Relaxed point defects in SnS2 (P-3m1)

Each is one defect in a periodic cell, named by the atoms that it adds and removes. Nearby atoms may have rearranged, and its site needn't be the most stable one. Unless it was free, the lattice is the bulk crystal's, which may come from another functional.

One interstitial O atom (OS36Sn18, charge -2), loosely relaxed in r2SCAN+rVV10:
55
Lattice="10.9821 0 0 5.491 9.5108 0 0 0 11.9296" pbc="T T T"
S 3.747 2.093 1.392
S 7.378 2.067 1.425
S 11.154 2.148 1.377
S 5.543 5.226 1.421
S 9.259 5.25 1.44
S 12.911 5.231 1.381
S 14.697 8.343 1.41
S 11.071 8.41 1.429
S 7.428 8.425 1.462
O 9.561 0.982 3.223
S 5.41 1.046 4.479
S 1.752 1.074 4.542
S 3.611 4.228 4.505
S 10.961 4.231 4.508
S 7.322 4.251 4.486
S 9.125 7.414 4.495
S 12.757 7.375 4.489
S 5.462 7.467 4.521
S 9.139 1.071 4.679
Sn 3.611 0.012 5.946
Sn 7.271 6.345 5.929
Sn 10.956 6.328 5.947
Sn 5.483 3.157 5.954
Sn 12.789 3.168 6.001
Sn 14.623 6.339 5.985
Sn 9.14 3.262 6.077
Sn 12.678 9.434 6.056
Sn 5.482 9.496 6.143
S 5.504 5.268 7.442
S 12.762 5.275 7.45
S 3.639 2.083 7.45
S 7.326 2.095 7.473
S 10.999 2.138 7.542
S 9.124 5.354 7.465
S 7.333 8.424 7.467
S 10.865 8.385 7.475
S 14.625 8.406 7.525
S 1.933 1.011 10.385
S 5.597 1.029 10.417
S 9.218 1.023 10.439
S 3.781 4.207 10.378
S 7.398 4.194 10.426
S 11.054 4.242 10.373
S 5.571 7.365 10.421
S 9.232 7.379 10.424
S 12.884 7.385 10.403
Sn 1.923 3.146 11.795
Sn 5.588 3.131 11.884
Sn 9.251 3.145 11.893
Sn 3.742 6.306 11.852
Sn 7.404 6.311 11.911
Sn 11.069 6.312 11.879
Sn 5.583 9.481 11.919
Sn 9.238 9.483 11.887
Sn 12.901 9.469 11.9

One interstitial O atom (OS36Sn18), loosely relaxed in r2SCAN+rVV10:
55
Lattice="10.9821 0 0 5.491 9.5108 0 0 0 11.9296" pbc="T T T"
Sn 3.617 0.001 0.045
Sn 7.319 6.336 0.031
Sn 10.964 6.3 0.047
Sn 1.922 3.221 0.184
O 10.311 1.724 0.858
S 7.327 2.095 1.365
S 9.143 5.147 1.431
S 5.484 5.277 1.436
S 7.201 8.505 1.427
S 14.629 8.462 1.355
S 3.797 2.107 1.518
S 12.874 5.399 1.521
S 10.947 8.431 1.471
S 11.409 2.331 1.938
S 5.535 1.07 4.533
S 9.208 1.092 4.516
S 3.689 4.248 4.522
S 7.363 4.257 4.522
S 5.531 7.424 4.521
S 9.186 7.421 4.544
S 12.847 7.432 4.529
S 1.903 1.073 4.564
S 11.028 4.29 4.564
Sn 0.036 0.016 5.993
Sn 3.694 0.016 6.022
Sn 7.358 0.021 5.985
Sn 1.864 3.191 6.018
Sn 5.518 3.189 5.975
Sn 9.182 3.196 5.991
Sn 3.688 6.359 5.978
Sn 7.348 6.362 5.997
Sn 11.014 6.368 6.02
S 7.333 2.13 7.438
S 5.502 5.291 7.443
S 14.664 8.46 7.443
S 3.692 2.134 7.47
S 10.997 2.122 7.461
S 9.165 5.294 7.47
S 12.845 5.297 7.47
S 7.335 8.463 7.478
S 11.003 8.469 7.469
S 9.032 0.988 10.268
S 5.42 1.035 10.435
S 7.259 4.274 10.368
S 5.499 7.317 10.369
S 12.761 7.35 10.439
S 3.627 4.203 10.484
S 9.14 7.388 10.508
S 1.793 1.141 10.558
S 11.034 4.149 10.562
Sn 9.04 3.12 11.704
Sn 16.376 9.438 11.698
Sn 5.497 3.155 11.894
Sn 14.632 6.345 11.894
Sn 12.749 9.477 11.852

One interstitial O atom (OS36Sn18, charge +2), loosely relaxed in r2SCAN+rVV10:
55
Lattice="10.9821 0 0 5.491 9.5108 0 0 0 11.9296" pbc="T T T"
Sn 7.233 0.124 0.002
Sn 8.996 3.319 0.013
Sn 7.269 6.481 0.017
Sn 3.589 0.137 0.08
Sn 10.922 6.488 0.089
Sn 12.918 3.429 0.204
O 10.216 2.069 1.35
S 5.438 5.409 1.425
S 14.59 8.575 1.448
S 3.72 2.246 1.542
S 7.22 2.234 1.464
S 9.066 5.397 1.509
S 12.841 5.54 1.547
S 7.188 8.619 1.497
S 10.917 8.585 1.521
S 11.424 2.416 2.378
S 11.008 3.833 3.84
S 9.203 0.819 4.392
S 7.344 4.126 4.398
S 5.556 7.264 4.445
S 2.001 0.83 4.488
S 5.561 0.921 4.53
S 3.721 4.112 4.45
S 9.284 7.27 4.517
S 12.813 7.266 4.524
Sn 9.175 2.958 5.711
Sn 1.969 2.953 5.868
Sn 5.561 3.041 5.942
Sn 3.723 6.213 5.922
Sn 7.394 6.205 5.901
Sn 5.564 9.334 5.919
Sn 9.225 9.388 6.031
Sn 12.891 9.406 5.97
Sn 11.045 6.424 6.13
S 11.024 2.019 7.234
S 9.288 5.032 7.248
S 12.8 5.073 7.304
S 3.708 2.017 7.444
S 7.437 2.025 7.365
S 5.549 5.154 7.377
S 7.37 8.284 7.422
S 14.69 8.315 7.406
S 11.041 8.415 7.551
S 7.292 4.389 10.422
S 5.47 7.523 10.42
S 5.405 1.17 10.471
S 9.096 1.206 10.486
S 3.603 4.354 10.473
S 9.105 7.545 10.526
S 12.738 7.514 10.478
S 1.695 1.319 10.692
S 10.983 4.277 10.704
Sn 10.852 0.054 11.874
Sn 5.468 3.302 11.888
Sn 14.609 6.497 11.888

One interstitial O atom (OS36Sn18, charge +4), loosely relaxed in r2SCAN+rVV10:
55
Lattice="10.9821 0 0 5.491 9.5108 0 0 0 11.9296" pbc="T T T"
Sn 7.337 0.003 0.023
Sn 11.01 6.373 0.018
Sn 9.189 9.504 0.007
S 3.651 2.146 1.406
S 7.383 2.144 1.435
S 9.173 5.245 1.443
S 12.85 5.25 1.408
S 5.503 5.284 1.388
S 7.299 8.477 1.443
S 14.702 8.472 1.436
S 10.992 8.463 1.492
O 11.255 2.257 1.794
S 12.077 2.703 2.968
S 1.587 1.061 4.258
S 10.907 3.978 4.29
S 8.978 0.948 4.398
S 7.214 4.129 4.411
S 5.379 7.309 4.41
S 5.352 0.975 4.532
S 3.524 4.121 4.539
S 12.686 7.288 4.523
S 9.133 7.361 4.486
Sn 7.239 6.258 5.824
Sn 8.971 3.016 5.872
Sn 16.257 9.396 5.851
Sn 5.411 3.108 5.968
Sn 14.561 6.264 5.954
Sn 12.722 9.434 5.971
Sn 12.757 3.121 6.13
Sn 10.917 6.402 6.092
Sn 9.203 9.383 6.096
S 10.851 2.006 7.309
S 9.112 5.144 7.284
S 7.196 8.45 7.26
S 7.232 2.029 7.424
S 5.439 5.237 7.374
S 14.548 8.377 7.414
S 3.564 2 7.466
S 12.685 5.22 7.471
S 10.937 8.396 7.571
S 3.751 4.268 10.332
S 5.542 7.361 10.348
S 7.325 4.285 10.35
S 1.803 1.088 10.501
S 5.526 1.067 10.463
S 9.248 1.11 10.527
S 11.009 4.187 10.506
S 9.191 7.407 10.457
S 12.847 7.423 10.46
Sn 2.003 3.262 11.733
Sn 9.033 3.276 11.791
Sn 5.521 9.345 11.788
Sn 5.538 3.187 11.866
Sn 3.699 6.358 11.866
Sn 7.359 6.357 11.897

One interstitial O atom (OS36Sn18, charge -1, atomic moments summing to 0.6 μB), loosely relaxed in r2SCAN+rVV10:
55
Lattice="10.9821 0 0 5.491 9.5108 0 0 0 11.9296" pbc="T T T"
S 3.732 2.093 1.394
S 7.379 2.08 1.418
S 11.129 2.134 1.372
S 5.548 5.242 1.409
S 12.896 5.235 1.385
S 9.237 5.251 1.428
S 7.402 8.426 1.443
S 11.053 8.416 1.43
S 14.707 8.362 1.398
O 9.521 0.991 3.234
S 5.448 1.045 4.49
S 1.764 1.061 4.54
S 3.633 4.227 4.509
S 7.328 4.237 4.506
S 10.967 4.221 4.511
S 5.47 7.449 4.537
S 9.131 7.404 4.496
S 12.781 7.385 4.502
S 9.156 1.061 4.703
Sn 3.622 0.007 5.944
Sn 7.282 6.339 5.947
Sn 10.96 6.325 5.949
Sn 5.483 3.157 5.962
Sn 12.796 3.164 5.996
Sn 14.629 6.335 5.989
Sn 9.148 3.258 6.078
Sn 12.692 9.438 6.05
Sn 5.503 9.486 6.149
S 3.646 2.083 7.44
S 5.496 5.264 7.444
S 12.772 5.275 7.442
S 7.319 2.089 7.458
S 10.998 2.139 7.53
S 9.127 5.339 7.471
S 7.343 8.421 7.477
S 10.891 8.398 7.464
S 14.606 8.409 7.513
S 1.928 1.009 10.389
S 5.582 1.026 10.416
S 9.228 1.03 10.437
S 3.767 4.208 10.383
S 7.405 4.205 10.424
S 11.047 4.239 10.384
S 5.579 7.376 10.416
S 9.229 7.378 10.431
S 12.875 7.387 10.402
Sn 1.913 3.145 11.805
Sn 3.734 6.312 11.849
Sn 5.58 3.134 11.879
Sn 9.243 3.147 11.889
Sn 7.397 6.315 11.9
Sn 11.065 6.316 11.882
Sn 5.578 9.485 11.901
Sn 9.231 9.485 11.888
Sn 12.891 9.474 11.896

One interstitial O atom (OS36Sn18, charge +1, atomic moments summing to 0.7 μB), loosely relaxed in r2SCAN+rVV10:
55
Lattice="10.9821 0 0 5.491 9.5108 0 0 0 11.9296" pbc="T T T"
Sn 7.306 6.335 0.014
Sn 3.616 0 0.052
Sn 10.954 6.322 0.051
Sn 1.949 3.252 0.191
O 10.315 1.746 1.067
S 7.321 2.107 1.384
S 9.134 5.171 1.447
S 5.478 5.281 1.429
S 14.636 8.464 1.381
S 3.773 2.112 1.534
S 12.863 5.401 1.531
S 10.944 8.442 1.483
S 7.211 8.495 1.45
S 11.387 2.351 2.094
S 1.9 1.072 4.529
S 5.538 1.064 4.512
S 9.205 1.078 4.488
S 3.694 4.239 4.505
S 7.359 4.246 4.494
S 11.041 4.263 4.514
S 5.529 7.413 4.495
S 9.198 7.416 4.509
S 12.849 7.427 4.509
Sn 0.029 0.002 5.964
Sn 3.711 0.002 5.994
Sn 7.359 0.015 5.971
Sn 1.874 3.186 5.999
Sn 5.523 3.18 5.96
Sn 9.177 3.18 5.955
Sn 3.692 6.352 5.959
Sn 7.352 6.352 5.963
Sn 11.018 6.373 5.984
S 3.686 2.116 7.444
S 7.344 2.122 7.424
S 11 2.115 7.42
S 5.508 5.285 7.421
S 9.181 5.28 7.425
S 12.833 5.292 7.439
S 7.342 8.462 7.436
S 11.008 8.458 7.449
S 14.663 8.456 7.427
S 9.078 1.017 10.342
S 5.421 1.039 10.448
S 7.264 4.275 10.365
S 5.498 7.332 10.367
S 12.758 7.359 10.446
S 3.626 4.214 10.475
S 9.127 7.394 10.509
S 1.756 1.164 10.611
S 11.03 4.128 10.612
Sn 9.015 3.149 11.741
Sn 16.383 9.41 11.742
Sn 5.49 3.165 11.887
Sn 14.633 6.353 11.884
Sn 12.748 9.48 11.874

One interstitial O atom (OS36Sn18, charge +3, atomic moments summing to 0.7 μB), loosely relaxed in r2SCAN+rVV10:
55
Lattice="10.9821 0 0 5.491 9.5108 0 0 0 11.9296" pbc="T T T"
Sn 3.663 0.12 0.028
Sn 7.323 0.119 0.025
Sn 5.5 3.29 0
Sn 10.989 6.489 0.03
O 10.969 2.7 1.226
S 5.49 5.395 1.428
S 7.24 8.611 1.413
S 14.724 8.616 1.405
S 3.586 2.243 1.459
S 7.397 2.239 1.457
S 9.129 5.395 1.453
S 12.836 5.394 1.453
S 10.975 8.573 1.501
S 10.945 2.263 2.736
S 11.012 3.849 3.985
S 1.905 0.853 4.505
S 9.081 0.853 4.517
S 3.665 4.098 4.464
S 7.336 4.094 4.465
S 5.495 7.278 4.462
S 9.228 7.253 4.549
S 5.497 0.915 4.563
S 12.74 7.254 4.562
Sn 1.914 2.961 5.922
Sn 9.054 2.96 5.942
Sn 3.66 6.209 5.93
Sn 7.32 6.208 5.923
Sn 5.485 3.042 5.967
Sn 5.485 9.33 5.963
Sn 9.161 9.381 6.037
Sn 12.789 9.381 6.055
Sn 10.973 6.414 6.194
S 10.972 2.018 7.306
S 12.747 5.075 7.345
S 9.191 5.078 7.354
S 5.482 5.157 7.391
S 7.31 8.299 7.434
S 14.627 8.3 7.446
S 3.651 1.998 7.467
S 7.304 2 7.477
S 10.964 8.412 7.602
S 5.512 7.41 10.335
S 3.713 4.359 10.396
S 7.3 4.365 10.396
S 1.8 1.233 10.486
S 5.503 1.186 10.497
S 9.21 1.229 10.483
S 10.995 4.348 10.486
S 9.167 7.531 10.479
S 12.831 7.531 10.476
Sn 5.501 9.445 11.669
Sn 9.079 3.382 11.829
Sn 12.906 3.385 11.827
Sn 14.65 6.45 11.896
Sn 7.333 6.452 11.9
